Relaxed structures from a DFT study of these cases:
- an O vacancy with added H near the interface of amorphous HfO2 on amorphous In3GaZn2O8
- an O vacancy near the interface of amorphous HfO2 on amorphous In3GaZn2O8

They can include metastable forms and reference structures, such as a clean host or a free molecule. Learned potentials proposed many of the starting structures, and made any amorphous part.

A periodic cell (Ga10HHf40In30O159Zn20, charge +3), relaxed in r2SCAN:
260
Lattice="11 0 0 0 11 0 0 0 26.6804" pbc="T T T"
O 7.752 0.765 0.106
O 6.039 8.497 0.107
O 4.329 5.681 0.31
In 1.659 9.271 0.265
O 4.835 0.114 0.557
O 3.392 8.202 0.685
Ga 0.776 4.083 0.775
O 10.438 5.427 0.927
In 9.557 1.784 0.962
Zn 4.885 1.986 1.106
O 0.318 7.811 1.151
O 6.964 5.258 1.435
Zn 6.791 7.256 1.505
O 8.708 7.449 1.658
In 9.771 9.311 1.812
In 4.673 9.488 1.901
O 0.73 10.238 1.927
Zn 7.1 0.544 2.045
O 0.476 2.631 1.959
O 1.88 5.05 1.994
In 3.604 6.449 2.104
In 1.757 1.004 2.323
O 9.051 0.198 2.415
In 8.838 5.233 2.356
Ga 0.685 6.455 2.426
O 3.466 2.193 2.457
O 6.233 2.269 2.617
Zn 5.924 4.143 2.581
O 9.019 3.119 2.722
O 5.293 7.608 2.748
O 3.112 10.423 3.026
O 2.08 7.339 3.264
O 5.891 10.614 3.291
Zn 2.991 3.811 3.395
O 4.543 5.035 3.498
O 10.455 5.888 3.663
Zn 4.385 0.876 3.773
In 1.551 9.22 3.797
O 10.3 9.053 3.918
Zn 7.676 2.419 4.016
In 10.924 3.408 4.008
O 0.621 1.235 4.239
O 7.826 5.584 4.222
In 9.866 0.067 4.543
In 5.707 6.609 4.698
In 9.196 7.349 4.69
O 1.788 3.924 4.844
O 7.255 8.108 4.751
O 7.951 0.692 4.949
In 6.636 9.949 5.264
O 3.496 1.315 5.391
O 9.724 3.636 5.63
O 7.004 3.09 5.715
O 3.785 6.917 5.664
O 1.834 9.289 5.822
Ga 8.028 4.65 5.88
In 1.539 1.147 6.226
O 4.729 9.717 6.208
In 2.584 5.263 6.268
O 6.296 5.546 6.376
O 10.649 0.041 6.502
O 9.849 7.952 6.55
Ga 3.36 8.47 6.557
Ga 4.247 0.409 6.839
Zn 5.466 3.584 6.907
In 7.595 1.414 7.028
Zn 0.283 9.161 7.006
O 7.418 10.33 7.175
O 5.527 1.564 7.402
O 8.818 5.318 7.434
O 3.806 4.242 7.533
O 0.975 5.559 7.478
In 10.566 3.98 7.668
O 2.737 0.293 7.851
O 0.862 2.262 7.902
Ga 9.14 7.05 7.956
O 9.088 2.333 8.076
Zn 6.348 6.07 8.2
O 2.887 8.09 8.292
In 10.326 0.589 8.561
O 6.332 4.084 8.792
O 7.534 7.552 8.757
O 0.506 9.773 8.857
Zn 1.472 6.732 8.994
In 7.023 9.659 9.085
O 10.421 7.039 9.285
Zn 5.39 1.283 9.413
Zn 2.133 1.967 9.357
In 2.646 9.809 9.519
O 7.276 1.202 9.641
In 4.323 4.463 9.597
O 4.957 10.356 9.591
O 9.056 10.034 9.707
In 8.019 3.378 9.75
O 10.053 4.253 9.792
O 3.991 2.441 9.887
O 5.288 6.425 9.854
O 2.658 5.664 10.243
Ga 10.52 8.81 10.262
O 10.434 1.205 10.516
O 2.323 0.467 10.73
O 1.355 8.039 10.707
Ga 9.818 5.92 10.783
In 7.026 7.076 11.027
In 3.774 7.221 11.099
In 8.51 0.569 11.211
O 1.669 2.969 11.192
O 8.023 5.268 11.164
O 6.659 9.106 11.166
O 9.183 7.673 11.341
In 10.617 3.039 11.572
O 3.547 9.169 11.645
Ga 5.159 10.126 11.572
O 8.502 2.689 11.75
Zn 0.769 0.397 11.828
In 3.583 1.916 11.934
O 4.086 4.085 12.076
In 2.055 4.799 12.107
O 10.826 9.707 12.08
O 5.462 0.885 12.227
O 10.893 5.248 12.177
O 5.41 6.79 12.561
In 1.385 8.383 12.793
Zn 8.094 4.219 12.888
O 8.086 10.72 13.018
In 9.156 8.816 13.105
O 10.868 1.533 13.157
Ga 5.027 5.11 13.241
O 2.604 6.609 13.214
O 2.667 1.013 13.607
O 5.242 9.861 13.706
O 6.44 4.103 13.783
O 10.746 7.53 13.881
O 1.276 3.954 13.968
Zn 5.89 8.05 14.03
O 7.749 7.729 14.085
Hf 6.413 0.407 14.204
O 9.235 4.623 14.4
Hf 0.016 5.614 14.357
Zn 3.423 10.376 14.372
Zn 9.825 0.747 14.647
Hf 1.229 2.059 14.686
O 2.264 8.792 14.72
O 4.377 5.299 14.995
O 5.25 1.935 15.085
Hf 3.194 6.98 15.316
O 8.156 0.364 15.39
O 0.549 10.997 15.401
Zn 8.326 6.728 15.555
O 10.46 2.442 15.677
Hf 5.877 3.896 15.741
O 4.922 8.003 15.727
O 1.535 5.928 15.832
O 2.515 2.378 16.25
O 5.913 10.773 16.215
O 7.546 2.775 16.349
O 10.039 5.959 16.261
Hf 9.279 3.883 16.402
O 7.044 5.416 16.381
O 3.196 10.696 16.37
Hf 1.388 9.758 16.65
Hf 4.402 1.229 16.822
O 7.687 7.929 17.08
Hf 7.883 0.894 17.288
O 2.551 7.799 17.314
O 10.866 8.269 17.346
Hf 5.887 8.959 17.268
O 4.735 3.432 17.364
O 0.179 4.11 17.607
Hf 0.653 6.382 17.621
O 9.609 10.662 17.672
Hf 2.042 3.286 17.932
O 8.681 4.618 18.23
O 6.015 1.304 18.304
O 9.259 2.021 18.339
Hf 7.127 5.997 18.348
Hf 9.126 8.793 18.322
O 5.339 7.3 18.392
O 7.325 10.065 18.509
O 1.415 10.603 18.526
O 3.424 1.878 18.7
O 2.245 5.18 18.726
O 4.651 9.787 18.758
O 0.913 2.081 19.106
Hf 3.55 8.051 19.146
Hf 10.53 0.507 19.306
Hf 5.257 3.005 19.406
Hf 10.097 3.638 19.429
O 6.132 4.755 19.455
O 10.719 5.859 19.528
O 8.387 7.164 19.489
O 1.507 7.708 19.79
O 10.175 9.37 19.969
Hf 6.295 0.031 20.112
Hf 2.634 0.562 20.059
O 6.817 2.227 20.528
Hf 1.567 5.758 20.611
O 3.74 6.674 20.64
O 4.582 1.015 20.783
O 9.924 1.937 20.776
O 8.763 4.45 20.765
O 2.998 9.569 20.769
O 0.784 0.102 21.033
O 0.565 3.985 21.028
O 8.05 10.873 21.025
O 4.326 3.705 21.121
Hf 9.342 6.327 21.124
Hf 0.763 9.028 21.239
O 2.359 1.917 21.646
O 5.916 9.589 21.621
Hf 7.493 3.429 21.943
O 0.143 6.977 21.932
Hf 0.422 2.14 22.069
O 8.064 7.602 22.072
Hf 4.439 5.536 22.168
O 6.446 5.153 22.42
O 2.32 5.646 22.505
Hf 4.138 9.21 22.472
Hf 8.042 9.576 22.472
Hf 4.127 2.187 22.617
O 10.109 9.397 22.767
O 2.041 8.596 22.962
O 8.917 5.378 23.093
O 3.996 0.061 23.198
O 6.155 2.314 23.246
O 4.821 7.378 23.276
O 8.755 2.642 23.356
O 4.074 4.098 23.596
O 0.573 0.654 23.735
Hf 7.303 6.555 23.748
O 0.36 3.225 23.822
Hf 1.343 6.833 23.774
O 7.18 8.6 24.238
O 8.471 10.903 24.215
H 2.773 9.053 24.386
O 3.204 1.997 24.61
Hf 9.679 4.191 24.581
Hf 10.42 10.239 24.605
Hf 7.405 1.73 24.709
O 6.028 0.155 24.914
O 10.962 5.881 24.939
O 3.623 9.191 24.899
O 2.848 6.323 25.025
O 5.831 5.851 25.055
O 0.495 8.503 25.243
Hf 4.015 0.267 25.284
Hf 1.07 1.875 25.318
Hf 3.786 4.226 25.546
O 8.419 6.21 25.485
Hf 4.503 7.29 25.628
O 8.053 3.41 25.654
Hf 7.26 9.822 25.832
O 10.645 0.585 26.166
O 10.568 3.129 26.242
O 2.208 0.243 26.305
O 5.286 3.08 26.261
O 2.103 3.499 26.312
Zn 6.713 4.627 26.317
Hf 10.013 7.09 26.319
O 9.19 9.144 26.275

A periodic cell (Ga10HHf40In30O159Zn20, charge +3), relaxed in r2SCAN:
260
Lattice="11 0 0 0 11 0 0 0 26.6804" pbc="T T T"
O 7.821 0.801 0.067
O 6.092 8.507 0.165
In 1.651 9.268 0.226
O 4.348 5.736 0.336
O 4.937 0.105 0.544
O 3.41 8.251 0.654
Ga 0.745 4.074 0.758
O 10.408 5.411 0.904
In 9.606 1.743 0.957
O 0.325 7.792 1.123
Zn 4.858 1.927 1.159
O 6.984 5.274 1.434
Zn 6.809 7.275 1.571
O 8.725 7.443 1.686
In 9.775 9.299 1.804
O 0.491 2.61 1.933
In 4.687 9.502 1.904
O 0.731 10.216 1.918
Zn 7.108 0.562 2.018
O 1.869 5.049 1.966
In 3.6 6.479 2.105
In 1.759 0.983 2.302
O 9.044 0.182 2.406
In 8.848 5.215 2.374
Ga 0.681 6.45 2.412
O 3.462 2.184 2.481
O 6.279 2.313 2.538
Zn 5.917 4.171 2.561
O 9.051 3.104 2.738
O 5.282 7.628 2.772
O 3.111 10.417 3.024
O 2.072 7.343 3.25
O 5.886 10.653 3.295
Zn 2.981 3.83 3.375
O 4.538 5.046 3.485
O 10.461 5.888 3.659
Zn 4.348 0.838 3.82
In 1.539 9.218 3.793
O 10.298 9.051 3.916
Zn 7.668 2.421 4.003
In 10.926 3.387 4.018
O 0.621 1.22 4.231
O 7.825 5.584 4.226
In 9.858 0.062 4.539
In 5.695 6.614 4.713
In 9.191 7.348 4.682
O 7.25 8.113 4.738
O 1.785 3.938 4.826
O 7.947 0.696 4.941
In 6.633 9.953 5.262
O 3.482 1.315 5.423
O 9.722 3.635 5.635
O 6.993 3.089 5.703
O 3.767 6.92 5.658
O 1.825 9.304 5.817
Ga 8.024 4.645 5.883
In 1.527 1.108 6.238
O 4.72 9.719 6.201
In 2.573 5.259 6.271
O 6.292 5.545 6.379
O 10.631 0.03 6.501
O 9.844 7.938 6.546
Ga 3.348 8.474 6.555
Ga 4.245 0.403 6.867
Zn 5.461 3.58 6.91
In 7.59 1.415 7.022
Zn 0.272 9.149 7.008
O 7.413 10.331 7.171
O 5.525 1.564 7.407
O 8.808 5.308 7.441
O 3.802 4.246 7.533
O 0.967 5.55 7.482
In 10.56 3.97 7.674
O 2.728 0.272 7.864
O 0.854 2.246 7.902
Ga 9.133 7.04 7.956
O 9.08 2.327 8.076
Zn 6.343 6.061 8.208
O 2.869 8.085 8.283
In 10.311 0.58 8.567
O 6.325 4.077 8.794
O 7.528 7.548 8.753
O 0.493 9.765 8.855
Zn 1.466 6.725 8.998
In 7.016 9.654 9.084
O 10.413 7.03 9.286
Zn 5.391 1.284 9.427
Zn 2.12 1.955 9.364
In 2.634 9.792 9.532
O 7.275 1.2 9.646
In 4.314 4.457 9.601
O 4.956 10.354 9.585
O 9.046 10.028 9.708
In 8.012 3.372 9.756
O 10.047 4.244 9.795
O 3.98 2.434 9.885
O 5.282 6.418 9.861
O 2.65 5.661 10.246
Ga 10.509 8.803 10.264
O 10.426 1.199 10.519
O 2.314 0.458 10.733
O 1.345 8.039 10.704
Ga 9.811 5.912 10.785
In 7.022 7.069 11.032
In 3.773 7.205 11.123
In 8.503 0.562 11.22
O 1.662 2.962 11.194
O 8.016 5.259 11.165
O 6.651 9.098 11.164
O 9.176 7.665 11.342
In 10.61 3.032 11.58
O 3.544 9.162 11.635
Ga 5.154 10.12 11.571
Zn 0.762 0.389 11.834
O 8.494 2.683 11.755
In 3.576 1.91 11.935
O 4.08 4.081 12.074
In 2.047 4.793 12.111
O 10.816 9.7 12.082
O 5.455 0.879 12.223
O 10.885 5.24 12.18
O 5.412 6.78 12.568
In 1.377 8.376 12.794
Zn 8.083 4.211 12.894
O 8.074 10.706 13.02
In 9.15 8.808 13.11
O 10.861 1.525 13.16
Ga 5.019 5.1 13.248
O 2.611 6.608 13.202
O 2.66 1.004 13.604
O 5.236 9.855 13.704
O 6.431 4.094 13.791
O 10.743 7.521 13.879
O 1.27 3.952 13.971
Zn 5.89 8.047 14.036
O 7.746 7.713 14.084
Hf 6.405 0.402 14.209
O 9.224 4.615 14.405
Hf 0.005 5.607 14.365
Zn 3.418 10.371 14.375
Zn 9.824 0.739 14.662
Hf 1.226 2.054 14.686
O 2.261 8.785 14.717
O 4.363 5.292 14.997
O 5.24 1.927 15.09
Hf 3.193 6.981 15.322
O 8.146 0.371 15.388
O 0.551 10.991 15.402
Zn 8.313 6.712 15.56
O 10.459 2.438 15.673
O 4.924 7.995 15.731
Hf 5.862 3.889 15.751
O 1.529 5.934 15.832
O 2.514 2.365 16.245
O 5.91 10.766 16.218
O 10.03 5.951 16.264
O 7.532 2.774 16.352
Hf 9.273 3.87 16.407
O 7.019 5.414 16.392
O 3.199 10.681 16.373
Hf 1.387 9.749 16.654
Hf 4.396 1.218 16.829
O 7.678 7.922 17.076
Hf 7.87 0.89 17.292
O 2.562 7.804 17.321
O 10.867 8.267 17.339
Hf 5.885 8.951 17.274
O 4.718 3.426 17.373
O 0.18 4.11 17.596
Hf 0.652 6.377 17.626
O 9.601 10.662 17.654
Hf 2.049 3.283 17.927
O 8.675 4.617 18.231
O 6.008 1.297 18.311
O 9.263 2.03 18.308
Hf 9.121 8.795 18.311
Hf 7.114 5.989 18.357
O 5.337 7.306 18.413
O 7.323 10.056 18.507
O 1.413 10.604 18.524
O 3.416 1.862 18.699
O 2.231 5.173 18.725
O 4.668 9.795 18.782
O 0.911 2.094 19.099
Hf 3.543 8.059 19.171
Hf 10.536 0.511 19.279
Hf 5.247 2.983 19.419
Hf 10.104 3.637 19.417
O 6.121 4.743 19.463
O 10.716 5.854 19.526
O 8.385 7.164 19.486
O 1.495 7.702 19.774
O 10.162 9.387 19.948
Hf 2.639 0.555 20.079
Hf 6.249 10.98 20.122
O 6.814 2.23 20.546
Hf 1.565 5.756 20.619
O 3.699 6.627 20.613
O 9.919 1.931 20.742
O 4.585 1.039 20.778
O 8.772 4.454 20.76
O 2.99 9.576 20.772
O 0.774 0.114 21.022
O 0.562 3.98 21.034
O 8.017 10.856 21.025
O 4.311 3.687 21.134
Hf 9.34 6.329 21.114
Hf 0.764 9.037 21.21
O 2.359 1.913 21.668
O 5.878 9.589 21.665
Hf 7.507 3.429 21.929
O 0.135 6.963 21.927
Hf 0.409 2.135 22.053
Hf 4.431 5.516 22.143
O 8.042 7.596 22.065
O 6.44 5.136 22.398
O 2.321 5.658 22.53
Hf 7.997 9.563 22.461
Hf 4.126 2.178 22.643
Hf 4.075 9.182 22.6
O 10.103 9.378 22.741
O 2.01 8.593 22.886
O 8.894 5.373 23.096
O 4.026 0.103 23.161
O 4.88 7.316 23.212
O 6.197 2.36 23.308
O 8.863 2.609 23.277
O 4.084 4.111 23.642
O 0.586 0.649 23.719
Hf 7.252 6.557 23.706
O 0.417 3.225 23.816
Hf 1.343 6.899 23.754
O 8.5 10.856 24.191
O 7.123 8.608 24.252
Hf 9.735 4.186 24.53
Hf 7.558 1.697 24.636
O 3.223 1.941 24.621
Hf 10.447 10.213 24.564
O 3.932 9.187 24.805
O 6.074 0.266 24.925
O 10.956 5.893 24.917
O 2.859 6.388 25.045
O 5.804 5.882 25.058
Hf 4.042 0.147 25.247
O 0.482 8.488 25.227
Hf 1.126 1.849 25.295
H 5.321 2.656 25.52
O 8.032 3.445 25.546
Hf 3.653 4.484 25.533
O 8.379 6.24 25.488
Hf 4.561 7.421 25.613
Hf 7.255 9.842 25.83
O 10.707 0.542 26.151
O 10.559 3.095 26.214
O 2.271 0.23 26.347
O 5.197 3.185 26.323
O 2.079 3.557 26.269
Zn 6.898 4.825 26.263
Hf 9.999 7.087 26.306
O 9.176 9.138 26.27

A periodic cell (Ga10HHf40In30O159Zn20, charge +3), relaxed in r2SCAN:
260
Lattice="11 0 0 0 11 0 0 0 26.6804" pbc="T T T"
O 7.987 1.132 -0.002
O 5.329 3.204 0.043
O 4.404 5.75 0.307
In 1.746 9.395 0.429
O 4.298 0.275 0.569
Zn 5.993 1.415 0.569
O 3.505 8.292 0.636
Ga 0.822 4.043 0.711
O 10.482 5.41 0.869
O 0.235 10.902 1.12
In 9.608 1.802 1.171
O 0.385 7.947 1.264
O 6.803 10.003 1.265
O 7.006 5.328 1.396
Zn 6.832 7.404 1.434
H 3.634 2.097 1.603
O 8.791 7.49 1.653
In 9.76 9.409 1.801
Zn 5.649 3.997 1.898
O 1.92 5.074 1.899
In 4.728 9.625 1.908
In 3.67 6.538 2.035
O 0.451 2.768 2.062
In 8.822 5.292 2.341
Ga 0.726 6.449 2.374
In 1.488 0.952 2.497
O 3.245 2.178 2.493
O 9.078 0.24 2.614
O 2.52 10.113 2.576
O 6.112 2.103 2.65
O 5.327 7.668 2.731
Zn 7.14 0.188 2.774
O 8.963 3.188 2.774
Zn 2.93 4.01 3.337
O 4.622 4.966 3.285
O 2.144 7.173 3.346
O 10.5 5.885 3.627
O 5.476 10.579 3.696
Zn 4.586 1.322 3.785
O 10.462 9.121 3.896
Zn 7.554 2.531 3.963
In 10.873 3.551 4.044
In 1.641 8.974 4.076
O 0.482 1.315 4.32
O 7.907 5.659 4.252
In 5.76 6.533 4.569
In 9.226 7.4 4.647
In 9.801 0.055 4.69
O 7.278 8.15 4.706
O 7.822 0.653 4.914
O 1.812 3.873 4.866
O 3.381 1.15 5.263
In 6.53 9.854 5.459
O 7.004 3.108 5.71
O 9.724 3.719 5.694
O 3.836 6.854 5.729
Ga 8.022 4.686 5.887
O 1.889 9.048 6.058
In 1.493 1.363 6.248
In 2.562 5.242 6.302
O 6.267 5.535 6.321
O 9.827 8.015 6.522
O 4.719 9.628 6.503
O 10.697 0.051 6.569
Ga 4.147 0.376 6.787
Ga 3.451 8.305 6.786
Zn 5.446 3.603 6.888
In 7.533 1.441 7.029
Zn 0.269 9.168 7.112
O 7.486 10.358 7.229
O 5.449 1.535 7.319
O 3.765 4.177 7.538
O 8.738 5.387 7.464
O 0.938 5.617 7.47
In 10.495 4.056 7.727
O 2.647 0.377 7.808
O 0.811 2.374 7.938
Ga 9.068 7.139 7.933
O 9.041 2.338 8.077
Zn 6.395 6.047 8.158
In 10.276 0.602 8.609
O 2.977 8.056 8.556
O 6.319 4.04 8.75
O 7.463 7.625 8.71
O 0.507 9.781 8.94
Zn 1.341 6.692 9.068
In 6.988 9.716 9.134
O 10.324 7.069 9.269
Zn 5.339 1.307 9.375
Zn 2.034 2.103 9.428
In 2.63 9.977 9.492
O 7.224 1.177 9.646
In 4.327 4.444 9.61
O 4.877 10.401 9.599
O 9.039 10.055 9.744
In 7.984 3.377 9.777
O 9.997 4.28 9.816
O 5.31 6.377 9.777
O 3.947 2.447 9.891
O 2.646 5.645 10.203
Ga 10.481 8.806 10.322
O 10.392 1.261 10.539
O 2.248 0.556 10.741
In 3.726 7.358 10.71
Ga 9.751 5.95 10.803
O 1.207 7.878 10.782
In 6.953 7.083 11.07
O 6.536 9.1 11.144
O 1.609 3.038 11.197
O 7.954 5.281 11.161
In 8.485 0.6 11.252
O 9.104 7.694 11.35
O 3.426 9.18 11.578
Ga 5.062 10.146 11.601
In 10.571 3.081 11.661
O 8.441 2.712 11.771
Zn 0.721 0.408 11.873
In 3.539 1.961 11.958
O 4.033 4.102 12.066
In 2.016 4.87 12.097
O 10.794 9.71 12.096
O 5.401 0.91 12.223
O 10.829 5.271 12.183
O 5.217 6.834 12.469
In 1.34 8.359 12.819
Zn 8.062 4.265 12.918
O 8.005 10.69 13.013
In 9.101 8.817 13.138
O 10.779 1.525 13.175
Ga 4.955 5.162 13.22
O 2.277 6.514 13.428
O 2.579 1.005 13.571
O 5.15 9.87 13.659
O 6.383 4.168 13.756
O 1.204 3.925 13.941
O 10.657 7.577 13.94
O 7.647 7.664 14.003
Zn 5.792 8.046 13.954
Hf 6.346 0.418 14.203
O 9.235 4.653 14.4
Hf 0.049 5.662 14.388
Zn 3.346 10.389 14.367
Zn 9.779 0.736 14.71
Hf 1.174 2.064 14.694
O 2.225 8.789 14.734
O 4.322 5.32 14.979
O 5.205 1.95 15.065
O 8.08 0.395 15.393
Hf 3.118 6.972 15.378
O 0.479 10.969 15.407
Zn 8.297 6.725 15.512
O 10.419 2.441 15.68
Hf 5.828 3.916 15.721
O 4.885 7.99 15.676
O 1.519 5.855 15.935
O 2.468 2.403 16.229
O 5.839 10.772 16.164
O 7.5 2.808 16.34
O 10.023 5.987 16.268
O 3.106 10.75 16.326
Hf 9.255 3.902 16.393
O 6.983 5.448 16.362
Hf 1.357 9.757 16.666
Hf 4.347 1.236 16.822
O 7.669 7.957 17.035
Hf 5.835 8.945 17.175
Hf 7.812 0.931 17.302
O 4.687 3.425 17.326
O 2.526 7.834 17.339
O 10.818 8.308 17.406
O 0.134 4.11 17.611
Hf 0.639 6.435 17.674
O 9.514 10.677 17.679
Hf 2.014 3.326 17.913
O 8.625 4.64 18.216
O 5.959 1.289 18.295
O 9.252 2.064 18.254
Hf 7.079 6.023 18.324
Hf 9.05 8.806 18.344
O 5.319 7.383 18.402
O 4.53 9.896 18.543
O 7.254 10.045 18.521
O 1.304 10.659 18.524
O 3.37 1.904 18.684
O 2.208 5.173 18.751
Hf 10.496 0.552 19.238
O 0.905 2.137 19.17
Hf 3.607 8.145 19.283
Hf 5.247 3.01 19.383
Hf 10.045 3.669 19.396
O 5.996 4.826 19.365
O 10.694 5.884 19.512
O 8.352 7.175 19.481
O 1.493 7.716 19.751
Hf 5.96 10.731 20.026
Hf 2.518 0.677 20.096
O 9.996 9.457 20.087
O 6.818 2.412 20.495
Hf 1.555 5.772 20.633
O 4.535 1.043 20.724
O 9.791 1.932 20.695
O 8.752 4.507 20.744
O 3.654 6.633 20.662
O 2.775 9.7 20.74
O 5.204 9.082 20.937
O 0.655 0.185 21.044
O 0.478 4.003 21.033
O 4.296 3.671 21.111
Hf 9.349 6.354 21.095
Hf 0.782 9.053 21.176
O 7.41 10.729 21.402
O 2.318 1.888 21.811
Hf 7.524 3.462 21.932
O 0.147 6.976 21.912
Hf 0.282 2.17 22.02
Hf 4.442 5.473 22.142
O 8.127 7.657 22.071
O 6.47 5.195 22.321
O 2.322 5.598 22.516
Hf 4.009 9.103 22.549
Hf 4.219 2.15 22.591
Hf 8.335 9.572 22.597
O 2.042 8.533 22.845
O 10.377 9.392 22.904
O 4.245 0.037 23.117
O 8.891 5.398 23.105
O 9.008 2.628 23.222
O 4.966 7.31 23.239
O 6.295 2.312 23.289
O 4.145 4.037 23.602
O 0.567 3.391 23.747
Hf 7.223 6.643 23.694
O 0.264 0.887 23.774
Hf 1.417 6.819 23.813
O 7.249 8.753 24.118
O 8.706 10.898 24.329
Hf 9.797 4.231 24.446
Hf 7.684 1.724 24.623
O 3.357 1.932 24.621
Hf 10.729 10.171 24.663
O 3.921 9.129 24.769
O 10.992 5.856 24.95
O 5.81 5.694 24.96
O 2.904 6.226 25
Hf 1.346 2.064 25.06
Hf 4.009 0.064 25.202
O 6.11 0.3 25.237
O 0.587 8.361 25.299
O 8.157 3.551 25.447
O 8.424 6.448 25.453
Hf 4.551 7.341 25.538
Hf 4.008 4.281 25.586
O 1.789 10.947 25.59
Hf 7.36 9.8 25.944
O 10.72 2.784 26.207
Zn 7.049 4.917 26.218
O 2.222 3.564 26.279
Hf 10.088 7.132 26.321
O 9.374 9.257 26.263
O 6.226 8.135 26.394
